Relaxed structures: CaZrMn4Si4

In CaZrMn4Si4, one Zr atom in 4 was replaced by Sc, Hf or Ta. All runs used one cell of 40 atoms, in which the atoms and the lattice relaxed.

CaZrMn4Si4 (P4/mmm), spin-polarized, relaxed in r2SCAN:
{"group": "P4/mmm", "cell": {"a": 3.819, "c": 10.524}, "sites": [["Ca", "1a", 0, 0, 0], ["Mn", "4i", 0, 0.5, 0.2567], ["Si", "2g", 0, 0, 0.389], ["Si", "2h", 0.5, 0.5, 0.1227], ["Zr", "1d", 0.5, 0.5, 0.5]]}

CaZrMn4Si4 (P4/mmm), spin-polarized, relaxed in r2SCAN+rVV10:
{"group": "P4/mmm", "cell": {"a": 3.809, "c": 10.495}, "sites": [["Ca", "1a", 0, 0, 0], ["Mn", "4i", 0, 0.5, 0.2565], ["Si", "2g", 0, 0, 0.3889], ["Si", "2h", 0.5, 0.5, 0.1223], ["Zr", "1d", 0.5, 0.5, 0.5]]}

Sc substituting for Zr in CaZrMn4Si4 (P4/mmm), 1 in 4, spin-polarized, relaxed in r2SCAN:
{"group": "I4/mmm", "cell": {"a": 7.65, "c": 21.04}, "sites": [["Ca", "8f", 0.25, 0.25, 0.25], ["Mn", "16n", 0, 0.2493, 0.122], ["Mn", "16n", 0, 0.2507, 0.3785], ["Sc", "2b", 0, 0, 0.5], ["Si", "4e", 0, 0, 0.1892], ["Si", "4e", 0, 0, 0.3119], ["Si", "8g", 0, 0.5, 0.1887], ["Si", "16m", 0.2494, 0.2494, 0.0556], ["Zr", "2a", 0, 0, 0], ["Zr", "4c", 0, 0.5, 0]]}

Sc substituting for Zr in CaZrMn4Si4 (P4/mmm), 1 in 4, spin-polarized, relaxed in PBEsol:
{"group": "I4/mmm", "cell": {"a": 7.566, "c": 20.59}, "sites": [["Ca", "8f", 0.25, 0.25, 0.25], ["Mn", "16n", 0, 0.2488, 0.1221], ["Mn", "16n", 0, 0.2509, 0.3788], ["Sc", "2b", 0, 0, 0.5], ["Si", "4e", 0, 0, 0.1894], ["Si", "4e", 0, 0, 0.3124], ["Si", "8g", 0, 0.5, 0.1884], ["Si", "16m", 0.2491, 0.2491, 0.0569], ["Zr", "2a", 0, 0, 0], ["Zr", "4c", 0, 0.5, 0]]}

Hf substituting for Zr in CaZrMn4Si4 (P4/mmm), 1 in 4, spin-polarized, relaxed in r2SCAN:
{"group": "I4/mmm", "cell": {"a": 7.632, "c": 21.027}, "sites": [["Ca", "8f", 0.25, 0.25, 0.25], ["Hf", "2b", 0, 0, 0.5], ["Mn", "16n", 0, 0.2493, 0.3786], ["Mn", "16n", 0, 0.25, 0.1215], ["Si", "4e", 0, 0, 0.1886], ["Si", "4e", 0, 0, 0.3111], ["Si", "8g", 0, 0.5, 0.1885], ["Si", "16m", 0.2496, 0.2496, 0.4446], ["Zr", "2a", 0, 0, 0], ["Zr", "4c", 0, 0.5, 0]]}

Hf substituting for Zr in CaZrMn4Si4 (P4/mmm), 1 in 4, spin-polarized, relaxed in PBEsol:
{"group": "I4/mmm", "cell": {"a": 7.55, "c": 20.606}, "sites": [["Ca", "8f", 0.25, 0.25, 0.25], ["Hf", "2b", 0, 0, 0.5], ["Mn", "16n", 0, 0.2495, 0.3786], ["Mn", "16n", 0, 0.25, 0.1216], ["Si", "4e", 0, 0, 0.1886], ["Si", "4e", 0, 0, 0.3113], ["Si", "8g", 0, 0.5, 0.1884], ["Si", "16m", 0.25, 0.25, 0.4434], ["Zr", "2a", 0, 0, 0], ["Zr", "4c", 0, 0.5, 0]]}

Ta substituting for Zr in CaZrMn4Si4 (P4/mmm), 1 in 4, spin-polarized, relaxed in r2SCAN:
{"group": "I4/mmm", "cell": {"a": 7.597, "c": 21.046}, "sites": [["Ca", "8f", 0.25, 0.25, 0.25], ["Mn", "16n", 0, 0.2474, 0.3782], ["Mn", "16n", 0, 0.2511, 0.1206], ["Si", "4e", 0, 0, 0.1874], ["Si", "4e", 0, 0, 0.3099], ["Si", "8g", 0, 0.5, 0.1882], ["Si", "16m", 0.2472, 0.2472, 0.4449], ["Ta", "2b", 0, 0, 0.5], ["Zr", "2a", 0, 0, 0], ["Zr", "4c", 0, 0.5, 0]]}

Ta substituting for Zr in CaZrMn4Si4 (P4/mmm), 1 in 4, spin-polarized, relaxed in PBEsol:
{"group": "I4/mmm", "cell": {"a": 7.515, "c": 20.644}, "sites": [["Ca", "8f", 0.25, 0.25, 0.25], ["Mn", "16n", 0, 0.2474, 0.3783], ["Mn", "16n", 0, 0.2511, 0.1206], ["Si", "4e", 0, 0, 0.1875], ["Si", "4e", 0, 0, 0.3097], ["Si", "8g", 0, 0.5, 0.1884], ["Si", "16m", 0.2474, 0.2474, 0.4438], ["Ta", "2b", 0, 0, 0.5], ["Zr", "2a", 0, 0, 0], ["Zr", "4c", 0, 0.5, 0]]}

Ta substituting for Zr in CaZrMn4Si4 (P4/mmm), 1 in 4, spin-polarized, relaxed in r2SCAN+rVV10:
{"group": "I4/mmm", "cell": {"a": 7.576, "c": 20.989}, "sites": [["Ca", "8f", 0.25, 0.25, 0.25], ["Mn", "16n", 0, 0.2475, 0.3781], ["Mn", "16n", 0, 0.2511, 0.1207], ["Si", "4e", 0, 0, 0.1877], ["Si", "4e", 0, 0, 0.3097], ["Si", "8g", 0, 0.5, 0.1885], ["Si", "16m", 0.2472, 0.2472, 0.4449], ["Ta", "2b", 0, 0, 0.5], ["Zr", "2a", 0, 0, 0], ["Zr", "4c", 0, 0.5, 0]]}
